Relaxed structures from a DFT study of interstitial H near the interface of amorphous HfO2 on amorphous In3GaZn2O8

They can include metastable forms and reference structures, such as a clean host or a free molecule. Learned potentials proposed many of the starting structures, and made any amorphous part.

A periodic cell (Ga20HHf80In60O320Zn40, charge -1), relaxed in HSE06:
521
Lattice="11 11 0 -11 11 0 0 0 26.6804" pbc="T T T"
O 4.343 5.783 0.327
In 1.719 9.243 0.265
O 4.339 16.783 0.321
In 1.717 20.244 0.262
O -5.96 11.034 0.532
O 5.046 11.031 0.526
O -7.523 8.29 0.714
O 3.478 8.29 0.717
Ga 0.831 4.079 0.751
Ga 0.833 15.077 0.754
O -0.493 5.397 0.917
O -0.494 16.394 0.918
In -1.36 1.827 0.954
In -1.359 12.826 0.962
O 0.407 7.787 1.116
Zn -5.93 12.891 1.113
Zn 5.073 12.889 1.104
O 0.41 18.784 1.113
O -3.968 5.316 1.427
Zn -4.097 7.406 1.421
Zn 6.905 7.399 1.421
O -3.965 16.312 1.435
O -3.572 9.674 1.467
O 7.428 9.679 1.468
O -2.143 7.361 1.562
O -2.142 18.36 1.566
In -1.39 9.402 1.795
In -1.392 20.403 1.792
O 0.603 2.591 1.909
O 0.699 10.217 1.895
In -9.099 11.944 1.93
In 1.905 11.944 1.927
O 0.605 13.59 1.915
O 0.696 21.215 1.893
O 1.94 5.072 1.96
In -6.155 9.526 1.958
In 4.855 9.524 1.955
O 1.942 16.069 1.962
In 3.66 6.531 2.105
In 3.66 17.53 2.101
Zn -3.784 11.418 2.303
Zn 7.219 11.419 2.31
In -2.103 5.282 2.354
Ga 0.732 6.465 2.401
O -7.441 13.156 2.433
O 3.563 13.156 2.429
Zn 5.939 15.14 2.443
In -2.1 16.274 2.361
Ga 0.734 17.463 2.399
O -1.766 11.413 2.487
O 9.236 11.418 2.481
O -4.55 13.294 2.519
O 6.449 13.294 2.511
Zn -5.057 15.138 2.453
O -5.625 7.633 2.75
O -1.825 3.22 2.768
O 5.378 7.631 2.753
O -1.825 14.211 2.783
O -7.896 10.412 2.922
O 3.111 10.412 2.919
Zn 3.022 3.822 3.266
O 2.116 7.368 3.261
Zn 3.025 14.822 3.268
O 2.118 18.367 3.257
O 4.603 5.044 3.441
O 4.605 16.044 3.439
O -5.24 10.715 3.541
O 5.765 10.712 3.545
O -0.511 5.99 3.655
In 1.522 9.26 3.695
O -0.506 16.987 3.654
In 1.517 20.256 3.694
Zn 4.206 11.848 3.844
O -0.749 9.106 3.885
Zn -6.802 11.846 3.853
O -0.757 20.107 3.88
In -0.002 3.355 4.004
Zn -3.236 13.442 3.992
Zn 7.769 13.459 3.973
In 0.004 14.348 4.01
O -3.108 5.636 4.24
O 0.646 1.289 4.313
O 0.645 12.279 4.319
O -3.1 16.63 4.25
In -1.08 11.12 4.539
In 9.928 11.123 4.53
O 1.841 4.008 4.743
In -5.241 6.594 4.659
In 5.759 6.593 4.66
In -1.778 7.399 4.676
In -1.776 18.395 4.671
O -3.734 8.113 4.835
O 7.268 8.114 4.847
O 1.85 15 4.752
O 7.996 11.695 4.936
O -3.007 11.687 4.956
In -4.393 9.943 5.318
In 6.622 9.949 5.322
O -7.552 12.324 5.504
O 3.457 12.319 5.5
O -1.203 3.686 5.639
O -1.189 14.699 5.648
O 3.818 6.921 5.661
O -9.189 9.287 5.739
O 1.832 9.304 5.743
O -3.928 14.09 5.707
O 7.062 14.115 5.682
O 3.821 17.919 5.659
Ga -2.912 4.672 5.859
Ga -2.917 15.657 5.872
In 2.591 5.273 6.206
In 2.605 16.273 6.209
O -6.296 9.716 6.297
O 4.728 9.719 6.312
In -9.495 12.119 6.261
In 1.518 12.094 6.258
O -4.689 16.525 6.341
O -4.683 5.539 6.354
Ga -7.676 8.472 6.511
Ga 3.342 8.478 6.515
O -0.37 11.014 6.541
O 10.627 11.019 6.533
O -1.114 7.918 6.554
O -1.117 18.904 6.551
Ga -6.772 11.403 6.916
Ga 4.255 11.417 6.908
Zn -5.511 14.576 6.864
Zn 5.509 14.614 6.885
Zn 0.306 9.152 6.985
In -3.404 12.401 7.003
In 7.617 12.443 6.951
Zn 0.296 20.155 6.997
O -3.574 10.328 7.182
O 7.423 10.384 7.196
O -5.462 12.558 7.407
O 5.558 12.588 7.396
O 3.816 4.259 7.468
O -2.185 5.318 7.451
O 1.012 5.514 7.47
O 3.832 15.275 7.49
O -2.208 16.285 7.488
O 1.025 16.53 7.462
In -0.39 14.971 7.648
In -0.434 3.975 7.669
O 0.835 2.251 7.922
O -8.302 11.282 7.897
O 2.735 11.281 7.903
O 0.849 13.233 7.91
Ga -1.879 18.036 7.945
Ga -1.868 7.054 7.955
O -1.929 2.313 8.071
O -1.943 13.315 8.094
Zn -4.643 6.076 8.176
O 2.832 8.102 8.247
Zn -4.665 17.065 8.159
O 2.796 19.108 8.238
In -0.707 11.55 8.579
In 10.294 11.574 8.576
O -3.473 7.567 8.749
O 7.501 7.587 8.682
O -4.706 15.045 8.754
O 6.332 15.094 8.803
O 0.511 9.745 8.859
O 0.474 20.768 8.874
Zn 1.468 6.71 8.974
Zn 1.462 17.721 8.984
In -3.972 9.729 9.111
In 7.025 9.669 9.08
O -0.591 7.01 9.287
O -0.602 18.043 9.272
Zn 5.417 12.334 9.417
Zn -8.886 12.924 9.368
Zn 2.126 12.929 9.361
In 4.29 4.455 9.519
In -8.361 9.788 9.529
In 2.626 9.791 9.518
Zn -5.593 12.3 9.453
In 4.297 15.476 9.542
O -6.085 10.357 9.575
O 5.008 10.401 9.565
O -3.733 11.984 9.623
In -2.935 14.523 9.646
O -1.915 9.997 9.73
O 9.028 10.049 9.733
O 7.284 12.263 9.727
O -0.838 15.249 9.746
In -2.986 3.365 9.752
O -0.97 4.232 9.791
O -5.742 6.42 9.831
O 5.244 6.408 9.798
O -7.027 13.454 9.881
O 3.983 13.468 9.886
O 2.649 5.625 10.239
Ga -0.476 8.787 10.261
O 2.652 16.652 10.256
Ga -0.502 19.802 10.268
O -0.584 1.198 10.526
O -0.551 12.167 10.517
O 1.344 7.987 10.706
O -8.697 11.445 10.742
O 2.322 11.449 10.735
O 1.303 19.016 10.716
Ga -1.203 5.897 10.781
O -2.972 16.325 10.848
Ga -1.195 16.915 10.755
In -3.994 7.069 10.976
In 6.995 7.05 10.964
In 3.751 7.183 11.083
O -4.378 9.079 11.145
O 6.629 9.067 11.141
In 3.77 18.178 11.141
O 1.643 2.956 11.194
O -3.002 5.269 11.159
In -2.485 11.582 11.232
O 1.661 13.958 11.193
O -1.828 7.647 11.33
In 8.514 11.582 11.251
O -1.836 18.677 11.334
O 3.563 9.145 11.525
Ga 5.152 10.128 11.53
O -2.496 13.725 11.548
In -0.388 14.036 11.508
In -0.396 3.025 11.587
O -7.462 9.132 11.582
Ga -5.865 10.127 11.558
O -2.494 2.708 11.77
Zn -10.244 11.38 11.855
Zn 0.765 11.383 11.864
In -7.433 12.914 11.927
In 3.55 12.922 11.927
O 4.047 4.063 12.127
In 2.035 4.772 12.112
O -0.151 9.663 12.084
O 4.033 15.065 12.131
In 2.021 15.78 12.12
O -0.2 20.69 12.101
O -0.13 5.219 12.171
O -5.575 11.897 12.155
O 5.41 11.881 12.219
O -0.139 16.222 12.159
O -5.593 6.754 12.543
O 5.379 6.785 12.509
In 1.336 8.303 12.784
In 1.317 19.312 12.788
Zn -2.965 4.219 12.901
O -2.848 10.655 13.022
O 8.043 10.697 13.021
In -1.855 8.772 13.089
O -0.22 12.548 13.135
In -1.878 19.788 13.093
O -0.178 1.517 13.163
O 2.596 6.581 13.178
O 2.607 17.591 13.17
Ga 4.957 5.144 13.263
Zn -3.009 14.454 13.254
Ga 4.97 16.109 13.276
O 2.576 11.99 13.547
O -5.762 9.9 13.638
O -8.383 12.003 13.568
O 5.186 9.861 13.668
H -3.358 12.93 13.801
O 6.384 15.098 13.804
O -0.289 7.475 13.866
O -4.588 15.286 13.853
O -0.311 18.469 13.857
O 1.233 3.928 13.959
Zn -5.117 8.09 13.957
Zn 5.859 8.055 13.961
O 1.209 14.919 13.965
O -3.269 7.71 14.079
O 7.719 7.786 14.138
Hf 6.357 11.41 14.204
Hf -4.545 11.464 14.246
Zn -7.584 10.369 14.324
Zn 3.357 10.371 14.325
O -1.81 4.59 14.417
Hf -0.03 5.566 14.376
O -1.8 15.477 14.429
Hf -0.075 16.541 14.352
Zn -1.281 11.713 14.636
Hf 1.197 2.026 14.686
O -8.765 8.778 14.655
O 2.232 8.763 14.662
Zn 9.787 11.744 14.702
Hf 1.146 13.007 14.686
O 4.291 5.304 15.015
O 4.319 16.31 15.018
O 5.206 12.923 15.093
O -5.805 12.95 15.104
Hf 3.126 18.002 15.339
Hf 3.13 6.995 15.356
O 0.478 10.934 15.367
O -10.512 10.958 15.4
O 8.073 11.458 15.387
O -2.889 11.226 15.489
Zn -2.718 6.719 15.57
Zn -2.752 17.69 15.565
O -0.554 2.449 15.668
O -6.111 8.004 15.654
O 4.895 7.975 15.669
O -0.587 13.372 15.691
O 1.478 5.914 15.831
Hf -5.197 14.902 15.769
Hf 5.816 14.898 15.771
O 1.461 16.924 15.793
O -5.149 10.808 16.22
O 5.865 10.764 16.185
O -8.542 13.386 16.238
O 2.443 13.365 16.223
O -1.027 16.926 16.237
O -1 5.948 16.256
O -7.878 10.729 16.286
O 3.114 10.718 16.287
Hf -1.749 3.866 16.437
O -4.049 5.447 16.388
O -3.528 13.763 16.396
O 7.477 13.81 16.393
O -4.053 16.431 16.423
Hf -1.75 14.824 16.452
Hf -9.615 9.742 16.664
Hf 1.359 9.746 16.663
Hf -6.654 12.225 16.847
Hf 4.339 12.208 16.84
O -3.361 7.94 17.07
O 7.637 7.926 17.08
Hf -5.189 8.948 17.187
Hf 5.814 8.927 17.197
O 2.489 7.83 17.28
Hf -3.213 11.895 17.339
Hf 7.782 11.918 17.314
O 4.646 14.391 17.336
O 2.483 18.825 17.259
O -0.206 8.292 17.385
O -6.346 14.415 17.365
O -0.208 19.282 17.377
O 0.139 4.122 17.607
Hf 0.64 6.418 17.646
O 0.139 15.108 17.588
Hf 0.628 17.403 17.612
O -1.514 10.686 17.72
O 9.468 10.688 17.669
Hf 2.024 3.324 17.916
Hf 2.023 14.313 17.901
O -1.754 2.084 18.243
O -2.368 4.661 18.223
O -2.364 15.65 18.233
Hf -3.923 6.029 18.346
O 5.943 12.274 18.323
O -1.744 13.084 18.263
Hf -1.955 19.809 18.339
O -5.691 7.401 18.419
O 5.305 7.391 18.433
Hf -1.957 8.811 18.352
O -5.061 12.274 18.352
Hf -3.916 17.017 18.369
O -6.506 9.895 18.531
O 4.497 9.895 18.527
O -3.78 10.023 18.532
O 7.221 10.026 18.521
O -9.71 10.677 18.473
O 1.292 10.682 18.475
O 2.18 5.195 18.718
O -7.638 12.898 18.689
O 3.365 12.885 18.676
O 2.175 16.188 18.695
O 0.898 2.142 19.127
O 0.907 13.146 19.135
Hf -0.512 0.572 19.223
Hf -0.503 11.576 19.245
O 5.971 15.812 19.317
Hf -0.949 3.685 19.433
Hf 3.613 8.149 19.379
Hf -7.374 8.154 19.389
Hf 5.241 13.997 19.441
Hf -0.941 14.684 19.44
O -5.017 15.818 19.366
O -0.314 5.889 19.514
O -2.657 7.191 19.504
Hf -5.758 14.001 19.454
O -0.306 16.885 19.503
O -2.644 18.196 19.508
O 1.504 7.73 19.761
O 1.519 18.74 19.767
O -0.981 9.478 20.021
Hf -5.11 10.702 20.032
Hf 5.898 10.695 20.027
O -0.977 20.496 19.996
Hf -8.504 11.687 20.09
Hf 2.504 11.678 20.087
O -4.176 13.45 20.532
O 6.826 13.454 20.513
Hf 1.531 5.792 20.639
Hf 1.538 16.795 20.621
O 3.638 17.557 20.644
O -1.168 1.95 20.702
O -2.279 4.509 20.738
O 3.626 6.574 20.661
O 2.724 9.718 20.743
O -6.487 12.042 20.736
O 4.521 12.038 20.724
O -1.158 12.954 20.722
O -2.271 15.506 20.746
O -8.279 9.73 20.751
O -5.932 9.03 20.91
O 5.078 9.034 20.911
O 0.488 4.001 21.035
O -10.363 11.198 21.002
O 0.649 11.193 21.011
O 0.498 15.007 21.038
Hf -1.694 6.352 21.138
Hf -1.688 17.35 21.14
Hf 0.711 9.081 21.197
O -6.709 14.693 21.157
O 4.305 14.691 21.15
Hf 0.712 20.088 21.191
O -3.684 10.64 21.388
O 7.324 10.643 21.384
O -8.699 12.931 21.723
O 2.312 12.93 21.716
O 0.111 6.987 21.892
O 0.113 17.991 21.883
Hf -3.511 14.5 22.007
Hf 7.487 14.498 21.998
Hf 0.319 2.156 22.074
O -2.949 7.617 22.104
Hf 0.335 13.163 22.079
O -2.947 18.614 22.106
Hf 4.394 5.497 22.225
Hf 4.394 16.498 22.224
O -4.587 5.22 22.388
O -4.588 16.219 22.397
O 2.262 5.642 22.539
O 2.264 16.649 22.527
Hf 3.91 9.144 22.593
Hf -7.096 9.151 22.598
Hf -2.781 9.531 22.664
Hf 8.215 9.529 22.664
Hf -6.845 13.155 22.656
Hf 4.16 13.153 22.651
O 1.971 8.567 22.827
O -0.767 9.409 22.808
O 1.967 19.572 22.827
O -0.771 20.41 22.799
O -2.141 5.368 23.081
O -6.788 11.044 23.127
O 4.211 11.041 23.12
O -2.14 16.368 23.087
O -2.104 2.624 23.278
O -6.205 7.38 23.272
O 4.799 7.377 23.276
O -4.807 13.37 23.272
O 6.197 13.367 23.261
O -2.109 13.627 23.293
O 4.041 4.058 23.64
O 4.039 15.055 23.634
O 0.601 0.686 23.721
O 0.604 11.688 23.725
O 0.424 3.256 23.816
Hf -3.729 6.594 23.8
Hf 1.355 6.874 23.822
O 0.426 14.258 23.821
Hf -3.729 17.592 23.803
Hf 1.353 17.872 23.815
O 8.621 10.918 24.248
O -3.711 8.654 24.264
O 7.286 8.653 24.266
O -2.379 10.92 24.252
Hf -1.279 4.221 24.549
O -7.789 12.834 24.565
O 3.214 12.833 24.561
Hf -1.282 15.221 24.558
Hf -0.482 10.259 24.692
Hf -3.461 12.712 24.681
Hf 7.543 12.709 24.672
Hf -0.482 21.257 24.687
O -7.248 9.213 24.85
O 3.756 9.212 24.849
O -0.061 5.919 24.909
O -4.858 11.201 24.948
O 6.142 11.203 24.941
O -0.06 16.919 24.909
O -5.237 5.813 25
O 5.766 5.814 25.008
O 2.815 6.317 25.048
O 2.815 17.314 25.039
O 0.595 8.516 25.242
O 0.593 19.516 25.239
Hf 1.171 1.911 25.257
Hf -6.868 11.128 25.269
Hf 4.133 11.126 25.263
Hf 1.173 12.91 25.261
O -2.961 3.517 25.481
O -2.579 6.259 25.482
O -2.959 14.515 25.497
O -2.578 17.255 25.486
Hf 3.853 4.347 25.605
Hf -6.505 7.402 25.586
Hf 4.497 7.402 25.589
Hf 3.852 15.346 25.6
Hf -3.694 9.901 26.074
Hf 7.303 9.904 26.075
O -0.149 0.582 26.19
O -0.405 3.131 26.207
O -1.693 9.16 26.217
O -0.146 11.582 26.197
O -0.402 14.128 26.213
O -1.695 20.16 26.217
O 2.163 3.523 26.276
Zn -4.236 4.697 26.305
O 2.166 14.521 26.278
Zn -4.239 15.695 26.313
Hf -0.968 7.119 26.362
O -5.732 14.197 26.408
O 5.269 14.2 26.404
Hf -0.968 18.118 26.363
O -8.621 11.299 26.505
O 2.382 11.299 26.504
O -4.951 8.313 26.55
O 6.05 8.314 26.557
O -3.041 11.97 26.634
O 7.959 11.973 26.625
